Relaxed structures from a DFT study of Mg in place of Ti at the 180° domain wall on (100) in tetragonal PbTiO3

They can include metastable forms and reference structures, such as a clean host or a free molecule. Learned potentials proposed many of the starting structures, and made any amorphous part.

The defect with the wall at one place (MgO108Pb36Ti35, charge -2), relaxed in r2SCAN+rVV10:
180
Lattice="8.2658 0 0 0 7.8106 0 0.0004 0.0001 35.1343" pbc="T T T"
O 2.007 1.861 0.011
O 6.138 1.863 0.009
O 2.007 5.768 0.011
O 6.138 5.767 0.01
O 0.051 1.916 1.927
O 4.185 1.916 1.927
Ti 1.864 2.005 1.948
Ti 5.999 2.005 1.946
O 0.05 5.821 1.927
O 4.184 5.82 1.929
Ti 1.864 5.91 1.948
Ti 5.997 5.911 1.948
O 2.12 3.875 1.972
O 6.254 3.875 1.971
O 2.119 7.78 1.972
O 6.25 7.78 1.972
Pb 3.744 0.029 3.908
Pb 7.877 0.029 3.908
O 2.168 1.919 3.904
O 6.301 1.919 3.904
Pb 3.742 3.934 3.91
Pb 7.875 3.933 3.91
O 2.168 5.824 3.904
O 6.301 5.824 3.904
O 0.07 1.928 5.847
O 4.202 1.928 5.847
O 2.164 3.884 5.844
O 6.297 3.885 5.845
O 0.069 5.833 5.847
O 4.203 5.833 5.846
O 2.164 7.79 5.844
O 6.297 7.79 5.843
Ti 1.842 1.953 5.859
Ti 5.974 1.953 5.86
Ti 1.841 5.859 5.859
Ti 5.975 5.858 5.859
Pb 3.739 0.027 7.829
Pb 7.871 0.028 7.829
O 2.16 1.919 7.791
O 6.293 1.918 7.792
Pb 3.739 3.933 7.83
Pb 7.871 3.932 7.83
O 2.162 5.824 7.791
O 6.292 5.824 7.792
O 2.101 3.874 9.718
O 6.234 3.874 9.719
O 2.102 7.78 9.717
O 6.235 7.779 9.72
O 0.039 1.913 9.762
O 4.173 1.913 9.762
Ti 1.851 1.997 9.77
Ti 5.986 1.999 9.774
O 0.037 5.819 9.759
O 4.173 5.819 9.763
Ti 1.85 5.903 9.77
Ti 5.986 5.904 9.77
O 1.979 1.871 11.691
O 6.107 1.871 11.695
O 1.973 5.775 11.688
O 6.109 5.775 11.693
Pb 0.005 0.181 11.76
Pb 4.134 0.183 11.754
Pb 0.011 4.086 11.762
Pb 4.134 4.089 11.755
O 3.975 1.927 13.601
O 8.105 1.929 13.596
O 1.894 3.884 13.622
O 6.026 3.884 13.637
O 3.976 5.833 13.59
O 8.102 5.833 13.592
O 1.894 7.792 13.624
O 6.027 7.79 13.634
Ti 2.165 2.007 13.664
Ti 6.294 2.01 13.669
Ti 2.166 5.914 13.665
Ti 6.292 5.915 13.657
O 1.88 1.933 15.58
O 6.013 1.93 15.591
O 1.88 5.835 15.567
O 6.011 5.837 15.585
Pb 0.297 0.038 15.669
Pb 4.436 0.041 15.674
Pb 0.299 3.93 15.668
Pb 4.437 3.926 15.676
O 3.997 1.937 17.521
O 8.119 1.939 17.53
O 1.909 3.89 17.5
O 6.037 3.897 17.527
O 4.011 5.843 17.543
O 8.13 5.849 17.493
O 1.91 7.807 17.501
O 6.027 7.799 17.531
Ti 2.227 1.956 17.584
Ti 6.349 1.96 17.613
Ti 2.224 5.861 17.576
Ti 6.357 5.86 17.56
O 1.917 5.844 19.424
O 1.947 1.941 19.49
O 6.056 1.931 19.515
O 6.095 5.848 19.485
Pb 0.365 3.954 19.607
Pb 4.412 4.004 19.63
Pb 0.371 7.766 19.604
Pb 4.436 7.758 19.601
O 6.081 0.002 21.472
O 1.911 0.06 21.472
Ti 2.262 1.944 21.475
O 4.054 1.949 21.472
O 8.149 1.936 21.474
Ti 6.378 1.953 21.474
O 1.904 3.827 21.47
O 6.103 3.878 21.473
O 4.223 5.812 21.463
O 8.128 5.849 21.47
Mg 2.212 5.853 21.475
Ti 6.303 5.861 21.477
Pb 0.374 3.949 23.35
Pb 4.426 3.988 23.34
O 6.056 1.932 23.43
Pb 0.379 7.761 23.353
Pb 4.445 7.76 23.366
O 1.953 1.943 23.455
O 1.921 5.843 23.522
O 6.096 5.849 23.457
Ti 6.363 1.951 25.339
Ti 2.237 1.947 25.365
O 4.006 1.938 25.416
O 8.131 1.941 25.407
O 1.922 3.889 25.445
O 6.045 3.896 25.412
O 4.022 5.845 25.396
O 8.139 5.849 25.445
Ti 2.237 5.851 25.371
Ti 6.369 5.851 25.39
O 1.922 7.806 25.441
O 6.037 7.798 25.41
Pb 0.317 0.002 27.293
Pb 4.45 0.009 27.287
Pb 0.317 3.899 27.294
Pb 4.45 3.893 27.286
O 1.895 1.939 27.365
O 6.028 1.939 27.351
O 1.894 5.845 27.377
O 6.027 5.845 27.359
O 3.979 1.938 29.312
O 8.111 1.938 29.315
Ti 2.206 1.952 29.278
Ti 6.339 1.952 29.272
O 1.886 3.892 29.325
O 6.017 3.892 29.314
O 3.982 5.842 29.322
O 8.106 5.843 29.321
Ti 2.21 5.857 29.279
Ti 6.336 5.857 29.284
O 1.886 7.799 29.325
O 6.017 7.799 29.314
Pb 0.298 0.028 31.211
Pb 4.43 0.032 31.209
Pb 0.296 3.935 31.212
Pb 4.428 3.933 31.21
O 1.874 1.927 31.256
O 6.005 1.927 31.251
O 1.869 5.832 31.259
O 6.006 5.832 31.254
O 3.981 1.921 33.234
O 8.113 1.922 33.236
Ti 2.168 2.01 33.191
Ti 6.301 2.01 33.191
O 1.909 3.88 33.196
O 6.04 3.88 33.193
O 3.98 5.828 33.235
O 8.111 5.827 33.239
Ti 2.168 5.915 33.192
Ti 6.299 5.915 33.194
O 1.904 7.786 33.197
O 6.039 7.785 33.193
Pb 4.106 0.201 35.124
Pb 8.245 0.199 35.119
Pb 4.095 4.105 35.127
Pb 8.228 4.105 35.127

The defect with the wall at one place (MgO108Pb36Ti35, charge -2), relaxed in r2SCAN+rVV10:
180
Lattice="8.2658 0 0 0 7.8106 0 0.0004 0.0001 35.1343" pbc="T T T"
Pb 4.059 0.167 0.057
Pb 8.194 0.167 0.053
Pb 4.054 4.071 0.057
Pb 8.2 4.075 0.053
O 0.103 1.93 1.887
O 4.238 1.931 1.884
O 2.184 3.886 1.908
O 6.319 3.886 1.92
O 0.102 5.836 1.876
O 4.241 5.836 1.88
Ti 6.049 5.909 1.948
O 2.186 7.794 1.907
O 6.317 7.792 1.918
Ti 1.912 2.003 1.954
Ti 6.048 2.005 1.96
Ti 1.912 5.911 1.956
O 2.196 1.934 3.867
O 6.33 1.933 3.877
O 2.195 5.839 3.855
O 6.331 5.839 3.872
Pb 3.781 0.034 3.965
Pb 7.906 0.036 3.969
Pb 3.778 3.923 3.963
Pb 7.905 3.92 3.971
O 0.077 1.939 5.808
O 4.222 1.94 5.817
O 2.166 3.891 5.786
O 6.303 3.898 5.812
O 0.064 5.845 5.833
O 4.211 5.85 5.779
O 2.165 7.808 5.788
O 6.312 7.8 5.815
Ti 1.848 1.954 5.876
Ti 5.994 1.958 5.907
Ti 1.851 5.859 5.865
Ti 5.984 5.859 5.852
O 2.16 5.845 7.713
O 2.128 1.943 7.778
O 6.279 1.932 7.805
O 6.241 5.85 7.773
Pb 3.711 3.953 7.901
Pb 7.933 4.007 7.929
Pb 7.909 7.748 7.903
Pb 3.706 7.764 7.898
O 8.118 5.817 9.736
O 6.259 0.003 9.762
O 2.163 0.061 9.758
O 0.021 1.95 9.758
Ti 1.811 1.945 9.766
O 4.191 1.937 9.763
Ti 5.962 1.953 9.763
O 2.17 3.828 9.757
O 6.238 3.879 9.761
Mg 1.863 5.854 9.766
O 4.213 5.851 9.758
Ti 6.037 5.86 9.772
Pb 3.697 3.949 11.644
Pb 7.908 3.98 11.642
Pb 3.693 7.761 11.647
O 2.12 1.944 11.743
O 6.287 1.936 11.72
O 6.247 5.849 11.744
Pb 7.893 7.763 11.666
O 2.152 5.846 11.81
Ti 5.974 1.951 13.632
O 0.067 1.94 13.703
Ti 1.836 1.948 13.657
O 4.207 1.942 13.694
O 2.151 3.89 13.73
O 6.295 3.898 13.697
O 0.05 5.846 13.684
Ti 1.835 5.852 13.661
O 4.201 5.85 13.731
Ti 5.97 5.851 13.683
O 2.151 7.807 13.728
O 6.302 7.8 13.694
Pb 3.752 0.001 15.587
Pb 7.887 0.009 15.582
O 6.31 1.94 15.638
Pb 3.753 3.899 15.588
Pb 7.887 3.893 15.581
O 6.311 5.847 15.645
O 2.177 1.94 15.652
O 2.178 5.846 15.665
O 0.091 1.939 17.598
O 4.226 1.939 17.603
Ti 1.864 1.952 17.57
Ti 5.997 1.953 17.564
O 2.185 3.893 17.61
O 6.32 3.893 17.598
O 0.089 5.843 17.608
O 4.23 5.844 17.608
Ti 1.861 5.858 17.569
Ti 6 5.858 17.576
O 2.185 7.8 17.61
O 6.319 7.8 17.6
Pb 3.772 0.029 19.506
Pb 7.906 0.032 19.505
O 2.195 1.928 19.543
O 6.33 1.929 19.538
Pb 3.772 3.936 19.506
Pb 7.906 3.935 19.504
O 2.2 5.833 19.546
O 6.329 5.832 19.54
O 0.087 1.922 21.522
O 4.221 1.922 21.522
Ti 1.9 2.01 21.483
Ti 6.034 2.011 21.481
O 2.16 3.88 21.482
O 6.293 3.881 21.479
O 0.087 5.827 21.52
O 4.222 5.828 21.525
Ti 1.9 5.916 21.482
Ti 6.035 5.915 21.486
O 2.16 7.786 21.482
O 6.294 7.786 21.477
Pb 4.109 0.202 23.419
Pb 8.239 0.203 23.42
O 2.058 1.865 23.433
O 6.191 1.861 23.431
Pb 4.104 4.107 23.419
Pb 8.245 4.107 23.423
O 2.057 5.766 23.433
O 6.192 5.771 23.432
O 4.018 1.917 25.347
O 8.15 1.918 25.347
O 4.018 5.823 25.347
O 8.15 5.822 25.348
Ti 2.204 2.007 25.373
Ti 6.336 2.008 25.372
O 1.948 3.876 25.391
O 6.081 3.877 25.39
Ti 2.205 5.913 25.373
Ti 6.337 5.912 25.373
O 1.948 7.782 25.391
O 6.081 7.782 25.392
Pb 0.328 0.031 27.338
Pb 4.461 0.031 27.338
O 1.903 1.921 27.325
O 6.036 1.921 27.325
Pb 0.328 3.936 27.337
Pb 4.461 3.936 27.338
O 1.903 5.825 27.325
O 6.036 5.825 27.325
O 4.003 1.929 29.268
O 8.136 1.929 29.268
Ti 2.231 1.954 29.285
Ti 6.364 1.954 29.286
O 1.91 3.886 29.264
O 6.042 3.886 29.264
O 4.004 5.835 29.268
O 8.136 5.834 29.267
Ti 2.232 5.86 29.285
Ti 6.364 5.859 29.285
O 1.909 7.791 29.263
O 6.043 7.791 29.263
O 1.914 1.92 31.213
O 6.048 1.92 31.213
O 1.914 5.827 31.212
O 6.049 5.826 31.213
Pb 0.336 0.026 31.259
Pb 4.47 0.027 31.26
Pb 0.336 3.931 31.259
Pb 4.47 3.931 31.259
O 1.978 3.876 33.138
O 6.109 3.876 33.14
O 1.976 7.782 33.141
O 6.111 7.781 33.141
O 4.038 1.915 33.181
O 8.17 1.917 33.182
Ti 2.226 1.994 33.196
Ti 6.358 1.995 33.2
O 4.04 5.823 33.179
O 8.17 5.82 33.183
Ti 2.227 5.9 33.196
Ti 6.357 5.9 33.196
O 2.106 1.88 35.114
O 6.24 1.877 35.117
O 2.109 5.78 35.111
O 6.24 5.783 35.116

The defect with the wall at one place (MgO108Pb36Ti35, charge -2), relaxed in r2SCAN+rVV10:
180
Lattice="8.2658 0 0 0 7.8106 0 0.0004 0.0001 35.1343" pbc="T T T"
Pb 4.069 0.183 0.052
Pb 8.2 0.183 0.051
Pb 4.064 4.087 0.053
Pb 8.204 4.089 0.05
O 0.097 1.931 1.886
O 4.23 1.931 1.886
O 2.176 3.888 1.917
O 6.308 3.888 1.919
O 0.097 5.836 1.886
O 4.23 5.836 1.885
O 2.176 7.793 1.919
O 6.309 7.793 1.918
Ti 1.908 2.011 1.956
Ti 6.041 2.012 1.957
Ti 1.908 5.917 1.956
Ti 6.041 5.916 1.956
O 2.194 1.933 3.869
O 6.327 1.931 3.87
O 2.195 5.836 3.868
O 6.327 5.838 3.87
Pb 3.774 0.032 3.959
Pb 7.906 0.033 3.959
Pb 3.774 3.936 3.959
Pb 7.907 3.937 3.959
O 0.077 1.939 5.811
O 4.21 1.939 5.81
O 2.169 3.895 5.798
O 6.303 3.895 5.798
O 0.076 5.844 5.809
O 4.212 5.845 5.811
O 2.169 7.8 5.795
O 6.303 7.8 5.8
Ti 1.853 1.957 5.874
Ti 5.986 1.957 5.875
Ti 1.852 5.862 5.872
Ti 5.987 5.862 5.872
O 2.146 1.931 7.762
O 6.281 1.936 7.765
O 2.147 5.842 7.759
O 6.284 5.838 7.763
Pb 3.741 0.015 7.885
Pb 7.877 0.02 7.886
Pb 3.741 3.925 7.885
Pb 7.878 3.92 7.886
O 0.018 1.929 9.718
O 4.149 1.933 9.723
O 2.07 3.886 9.674
O 6.207 3.888 9.691
O 0.015 5.838 9.72
O 4.154 5.834 9.701
O 2.074 7.795 9.684
O 6.205 7.793 9.686
Ti 1.833 1.974 9.788
Ti 5.962 1.976 9.795
Ti 1.825 5.881 9.789
Ti 5.963 5.879 9.779
O 1.914 1.924 11.68
O 6.055 1.908 11.682
O 1.941 5.808 11.666
O 6.037 5.824 11.679
Pb 0.037 0.113 11.833
Pb 4.21 0.091 11.831
Pb 0.058 3.971 11.835
Pb 4.201 3.987 11.834
O 8.096 5.853 13.549
O 1.881 -0.001 13.583
O 3.965 1.944 13.575
O 8.077 1.94 13.587
O 1.875 3.89 13.591
O 6.016 3.896 13.594
O 3.971 5.841 13.61
O 6.005 7.799 13.6
Ti 2.165 1.983 13.689
Ti 6.271 1.991 13.729
Ti 2.152 5.893 13.669
Ti 6.29 5.892 13.67
O 1.871 5.849 15.518
O 1.904 1.939 15.58
O 6.036 1.935 15.608
O 6.072 5.847 15.568
Pb 0.311 3.973 15.737
Pb 0.316 7.783 15.737
Pb 4.338 4.044 15.793
Pb 4.363 7.741 15.782
O 1.875 3.834 17.549
O 4.179 5.842 17.479
O 8.09 5.85 17.548
O 6.049 0.008 17.562
O 1.869 0.066 17.554
O 4.016 1.944 17.551
O 8.111 1.948 17.566
Ti 2.224 1.952 17.586
Ti 6.34 1.96 17.577
O 6.053 3.886 17.563
Mg 2.168 5.86 17.583
Ti 6.268 5.864 17.602
O 1.923 1.949 19.544
O 6.012 1.944 19.524
Pb 4.423 3.947 19.521
Pb 0.359 3.95 19.485
O 6.051 5.852 19.541
Pb 0.36 7.767 19.486
Pb 4.428 7.784 19.529
O 1.889 5.851 19.616
O 1.902 0.001 21.52
Ti 2.214 1.949 21.482
O 3.985 1.945 21.489
O 8.117 1.948 21.488
Ti 6.353 1.95 21.463
O 1.903 3.893 21.522
O 6.017 3.901 21.48
Ti 2.221 5.854 21.473
O 4.005 5.851 21.483
Ti 6.349 5.854 21.505
O 8.115 5.852 21.526
O 6.016 7.804 21.48
Pb 4.442 0.004 23.429
O 1.888 1.945 23.448
O 6.02 1.945 23.43
Pb 0.317 3.902 23.429
Pb 4.442 3.892 23.428
O 6.019 5.85 23.44
Pb 0.317 7.803 23.429
O 1.883 5.851 23.461
Ti 2.213 1.945 25.388
O 3.984 1.943 25.382
Ti 6.347 1.946 25.384
O 8.115 1.944 25.39
O 1.892 3.896 25.396
O 6.021 3.896 25.382
O 3.987 5.849 25.389
O 8.111 5.849 25.395
Ti 2.216 5.851 25.384
Ti 6.343 5.851 25.395
O 1.892 7.803 25.396
O 6.022 7.802 25.382
O 1.889 1.941 27.336
O 6.02 1.941 27.329
Pb 0.316 3.902 27.344
Pb 4.445 3.899 27.344
O 1.885 5.846 27.338
O 6.02 5.846 27.332
Pb 0.316 7.805 27.344
Pb 4.445 7.808 27.344
O 3.991 1.938 29.281
O 8.123 1.939 29.282
Ti 2.22 1.951 29.293
Ti 6.353 1.951 29.293
O 1.899 3.892 29.275
O 6.029 3.893 29.27
O 3.992 5.844 29.281
O 8.122 5.843 29.284
Ti 2.22 5.856 29.292
Ti 6.352 5.856 29.296
O 1.898 7.798 29.275
O 6.03 7.798 29.27
O 1.903 1.926 31.222
O 6.036 1.926 31.22
O 1.903 5.832 31.222
O 6.035 5.832 31.221
Pb 0.325 0.027 31.262
Pb 4.457 0.028 31.263
Pb 0.325 3.933 31.262
Pb 4.456 3.932 31.262
O 1.965 3.879 33.147
O 6.097 3.88 33.146
O 1.964 7.785 33.147
O 6.098 7.785 33.145
O 4.028 1.919 33.189
O 8.161 1.92 33.191
Ti 2.215 2.001 33.201
Ti 6.348 2.002 33.201
O 4.028 5.826 33.19
O 8.16 5.824 33.191
Ti 2.215 5.907 33.2
Ti 6.347 5.906 33.202
O 2.092 1.876 35.119
O 6.224 1.874 35.118
O 2.091 5.78 35.118
O 6.225 5.781 35.118

The defect with the wall at one place (MgO108Pb36Ti35, charge -2), relaxed in r2SCAN+rVV10:
180
Lattice="8.2658 0 0 0 7.8106 0 0.0004 0.0001 35.1343" pbc="T T T"
Pb 4.1 0.202 0.028
Pb 8.232 0.202 0.028
Pb 4.1 4.107 0.028
Pb 8.233 4.107 0.027
O 0.103 1.925 1.899
O 4.236 1.925 1.9
O 2.177 3.883 1.939
O 6.31 3.883 1.937
O 0.103 5.831 1.9
O 4.236 5.831 1.899
O 2.177 7.788 1.936
O 6.31 7.788 1.937
Ti 1.916 2.013 1.953
Ti 6.049 2.013 1.953
Ti 1.916 5.919 1.953
Ti 6.049 5.918 1.953
Pb 3.795 0.031 3.938
Pb 7.927 0.031 3.938
O 2.216 1.926 3.88
O 6.349 1.927 3.879
Pb 3.795 3.936 3.938
Pb 7.928 3.935 3.938
O 2.217 5.834 3.88
O 6.349 5.832 3.879
O 0.116 1.936 5.816
O 4.248 1.936 5.817
O 2.208 3.891 5.811
O 6.341 3.891 5.813
O 0.116 5.841 5.816
O 4.249 5.841 5.818
O 2.208 7.797 5.816
O 6.341 7.797 5.813
Ti 1.888 1.951 5.867
Ti 6.021 1.951 5.868
Ti 1.888 5.856 5.865
Ti 6.022 5.856 5.866
O 2.203 1.939 7.773
O 6.336 1.935 7.772
O 2.204 5.837 7.771
O 6.34 5.84 7.771
Pb 3.786 3.902 7.857
Pb 7.917 3.9 7.857
Pb 3.786 7.806 7.855
Pb 7.918 7.806 7.857
O 0.096 1.935 9.719
O 4.227 1.933 9.723
O 2.191 3.888 9.708
O 6.318 3.887 9.702
O 0.097 5.84 9.718
O 4.232 5.839 9.71
O 2.188 7.795 9.696
O 6.32 7.793 9.702
Ti 1.87 1.945 9.778
Ti 6.003 1.944 9.784
Ti 6.005 5.85 9.779
Ti 1.87 5.851 9.777
O 2.176 1.918 11.672
O 6.305 1.922 11.67
O 2.192 5.84 11.662
O 6.299 5.829 11.669
Pb 3.78 0.025 11.776
Pb 7.887 0.025 11.789
Pb 3.777 3.917 11.781
Pb 7.883 3.905 11.791
O 0.051 1.921 13.631
O 4.19 1.895 13.639
O 2.124 3.88 13.571
O 6.244 3.871 13.582
O 0.039 5.832 13.625
O 2.14 7.792 13.604
O 6.247 7.782 13.585
Ti 1.843 1.985 13.685
Ti 5.993 1.981 13.735
O 4.199 5.831 13.66
Ti 1.843 5.881 13.671
Ti 6.016 5.891 13.698
O 2.055 5.793 15.526
Pb 3.939 0.109 15.64
O 2.042 1.889 15.582
O 6.118 1.883 15.614
O 6.172 5.791 15.584
Pb 3.977 4.162 15.705
Pb 0.053 0.082 15.821
Pb 0.02 4.108 15.806
O 1.859 0.072 17.543
O 8.097 1.926 17.521
Ti 6.274 2.011 17.545
O 4.169 5.785 17.501
O 8.079 5.829 17.513
Ti 6.153 5.937 17.541
O 4.008 1.925 17.564
Ti 2.19 1.976 17.597
O 1.873 3.837 17.55
O 6.095 3.866 17.605
Mg 2.1 5.881 17.591
O 6.068 7.804 17.594
Pb 4.414 0.037 19.525
O 1.895 1.943 19.548
O 5.995 1.922 19.539
Pb 0.3 3.998 19.463
Pb 4.406 3.997 19.474
Pb 0.325 7.791 19.479
O 1.861 5.85 19.617
O 6.031 5.844 19.553
O 1.874 0.002 21.526
O 3.959 1.938 21.495
O 8.099 1.949 21.493
Ti 2.187 1.964 21.475
Ti 6.332 1.966 21.451
O 1.878 3.897 21.531
O 6.003 3.9 21.5
Ti 2.198 5.863 21.469
O 3.981 5.85 21.494
Ti 6.322 5.864 21.478
O 8.093 5.854 21.523
O 5.994 7.806 21.501
Pb 0.292 0.001 23.411
Pb 4.423 0.01 23.411
O 6 1.945 23.442
Pb 0.29 3.912 23.412
Pb 4.424 3.904 23.407
O 5.997 5.849 23.45
O 1.866 1.946 23.455
O 1.861 5.853 23.466
Ti 2.193 1.95 25.381
O 3.963 1.946 25.396
O 8.095 1.946 25.4
Ti 6.326 1.95 25.374
O 1.871 3.898 25.408
O 6.002 3.898 25.399
O 3.966 5.85 25.402
Ti 2.195 5.855 25.379
Ti 6.322 5.855 25.382
O 8.092 5.851 25.404
O 1.871 7.805 25.409
O 6.002 7.804 25.399
Pb 4.428 0 27.327
O 1.87 1.943 27.346
O 6.002 1.942 27.341
Pb 0.296 3.905 27.328
Pb 4.428 3.903 27.327
O 1.867 5.848 27.348
O 6.002 5.847 27.343
Pb 0.296 7.809 27.328
O 3.974 1.94 29.294
O 8.107 1.94 29.294
Ti 2.203 1.953 29.287
Ti 6.336 1.953 29.286
O 1.881 3.894 29.29
O 6.013 3.894 29.287
O 3.975 5.845 29.294
O 8.106 5.845 29.296
Ti 2.204 5.859 29.287
Ti 6.335 5.858 29.288
O 1.881 7.8 29.29
O 6.013 7.8 29.287
Pb 0.312 0.031 31.244
Pb 4.445 0.032 31.244
O 1.888 1.927 31.233
O 6.021 1.927 31.232
Pb 0.312 3.936 31.244
Pb 4.445 3.936 31.244
O 1.888 5.833 31.234
O 6.021 5.832 31.233
O 4.016 1.92 33.206
O 8.149 1.921 33.206
Ti 2.203 2.008 33.197
Ti 6.336 2.008 33.197
O 1.948 3.88 33.161
O 6.081 3.88 33.161
O 4.016 5.826 33.206
O 8.149 5.826 33.206
Ti 2.203 5.913 33.197
Ti 6.336 5.913 33.197
O 1.948 7.785 33.163
O 6.081 7.785 33.161
O 2.073 1.868 35.127
O 6.205 1.867 35.126
O 2.073 5.771 35.127
O 6.206 5.772 35.126

The defect with the wall at one place (MgO108Pb36Ti35, charge -2), relaxed in r2SCAN+rVV10:
180
Lattice="8.2658 0 0 0 7.8106 0 0.0004 0.0001 35.1343" pbc="T T T"
O 1.999 1.868 0.012
O 6.133 1.867 0.013
O 2 5.771 0.012
O 6.133 5.772 0.013
O 0.057 1.921 1.934
O 4.19 1.92 1.933
Ti 1.87 2.008 1.941
Ti 6.003 2.008 1.941
O 0.057 5.825 1.933
O 4.19 5.826 1.933
Ti 1.87 5.913 1.942
Ti 6.003 5.913 1.941
O 2.125 3.88 1.978
O 6.258 3.88 1.978
O 2.124 7.785 1.976
O 6.258 7.785 1.978
Pb 3.761 0.03 3.893
Pb 7.894 0.031 3.893
O 2.185 1.927 3.905
O 6.318 1.927 3.907
Pb 3.761 3.936 3.893
Pb 7.894 3.935 3.893
O 2.185 5.833 3.905
O 6.319 5.832 3.906
O 0.099 1.94 5.845
O 4.233 1.94 5.845
O 2.192 3.894 5.849
O 0.099 5.845 5.845
O 4.234 5.845 5.843
Ti 6.004 5.858 5.85
O 2.193 7.8 5.85
Ti 1.87 1.953 5.851
Ti 6.003 1.953 5.852
O 6.326 3.894 5.852
Ti 1.87 5.858 5.851
O 6.326 7.8 5.852
Pb 7.911 0 7.81
O 2.204 1.943 7.793
O 6.338 1.942 7.798
Pb 3.778 3.905 7.809
Pb 7.912 3.903 7.81
O 2.207 5.848 7.791
O 6.338 5.847 7.795
Pb 3.778 7.808 7.809
O 0.111 1.946 9.743
O 4.245 1.946 9.739
O 2.204 3.898 9.731
O 6.339 3.898 9.74
O 0.109 5.85 9.737
O 4.249 5.851 9.735
O 2.204 7.805 9.73
O 6.338 7.804 9.74
Ti 1.882 1.95 9.757
Ti 6.014 1.95 9.763
Ti 1.88 5.855 9.759
Ti 6.018 5.855 9.756
Pb 3.783 0.001 11.725
Pb 7.918 0.01 11.725
O 2.209 1.946 11.684
O 6.342 1.945 11.697
Pb 3.785 3.912 11.724
Pb 7.917 3.904 11.73
O 6.344 5.849 11.689
O 2.214 5.853 11.672
O 2.202 0.002 13.612
O 0.117 1.938 13.644
O 4.243 1.949 13.646
O 2.198 3.897 13.608
O 6.339 3.9 13.64
O 0.095 5.85 13.645
O 4.249 5.854 13.616
O 6.348 7.806 13.638
Ti 1.889 1.964 13.663
Ti 6.01 1.965 13.686
Ti 1.878 5.863 13.669
Ti 6.02 5.864 13.659
O 2.215 5.85 15.521
Pb 7.928 0.037 15.611
O 2.182 1.942 15.59
O 6.348 1.923 15.599
O 6.312 5.845 15.586
Pb 3.775 3.997 15.673
Pb 7.935 3.995 15.661
Pb 3.751 7.791 15.658
Ti 1.886 1.976 17.542
O 6.249 3.867 17.534
Mg 1.977 5.88 17.547
O 6.276 7.804 17.546
O 2.216 0.072 17.597
O 0.069 1.926 17.575
O 4.246 1.926 17.617
Ti 6.069 2.01 17.593
O 2.204 3.837 17.588
O 4.264 5.831 17.626
O 8.174 5.787 17.64
Ti 6.19 5.936 17.596
Pb 4.026 0.079 19.317
Pb 4.058 4.106 19.331
Pb 0.099 4.159 19.431
Pb 0.14 0.103 19.493
O 6.224 1.885 19.524
O 2.036 1.891 19.556
O 2.022 5.794 19.612
O 6.17 5.791 19.554
Ti 6.35 1.98 21.402
Ti 6.326 5.89 21.439
O 4.025 1.921 21.508
O 8.152 1.897 21.501
Ti 2.234 1.985 21.453
O 4.037 5.832 21.513
O 8.143 5.831 21.479
Ti 2.233 5.88 21.467
O 1.937 7.792 21.534
O 1.954 3.88 21.568
O 6.098 3.872 21.557
O 6.096 7.782 21.553
Pb 4.456 0.024 23.348
Pb 4.459 3.904 23.345
Pb 0.296 0.025 23.36
Pb 0.298 3.916 23.355
O 1.901 1.918 23.466
O 6.037 1.923 23.468
O 1.884 5.84 23.476
O 6.043 5.83 23.469
Ti 2.206 1.945 25.36
O 3.98 1.936 25.42
Ti 6.339 1.944 25.353
O 8.115 1.934 25.416
O 1.885 3.888 25.43
O 6.024 3.888 25.437
O 3.979 5.84 25.421
Ti 6.336 5.849 25.358
O 8.11 5.839 25.428
Ti 2.206 5.851 25.36
O 1.888 7.796 25.442
O 6.022 7.794 25.437
Pb 0.289 3.902 27.28
Pb 4.423 3.901 27.28
Pb 0.289 7.806 27.282
Pb 4.423 7.806 27.28
O 1.873 1.939 27.366
O 6.005 1.935 27.367
O 1.871 5.837 27.367
O 6.002 5.84 27.368
O 3.959 1.936 29.322
O 8.092 1.936 29.323
Ti 2.186 1.952 29.271
Ti 6.319 1.951 29.27
O 1.867 3.892 29.328
O 5.999 3.892 29.326
O 3.959 5.842 29.323
O 8.091 5.841 29.321
Ti 2.186 5.856 29.272
Ti 6.318 5.856 29.272
O 1.866 7.797 29.323
O 5.999 7.797 29.326
Pb 0.279 0.032 31.199
Pb 4.412 0.032 31.2
Pb 0.279 3.936 31.2
Pb 4.412 3.936 31.2
O 1.858 1.926 31.259
O 5.99 1.928 31.259
O 1.857 5.835 31.259
O 5.991 5.833 31.259
O 3.971 1.926 33.24
O 8.104 1.925 33.239
Ti 2.158 2.013 33.185
Ti 6.29 2.014 33.185
O 1.895 3.883 33.201
O 6.029 3.883 33.202
O 3.97 5.831 33.24
O 8.104 5.831 33.24
Ti 2.157 5.919 33.185
Ti 6.29 5.919 33.185
O 1.896 7.789 33.203
O 6.029 7.788 33.202
Pb 4.108 0.201 35.109
Pb 8.241 0.201 35.109
Pb 4.107 4.107 35.11
Pb 8.241 4.107 35.109
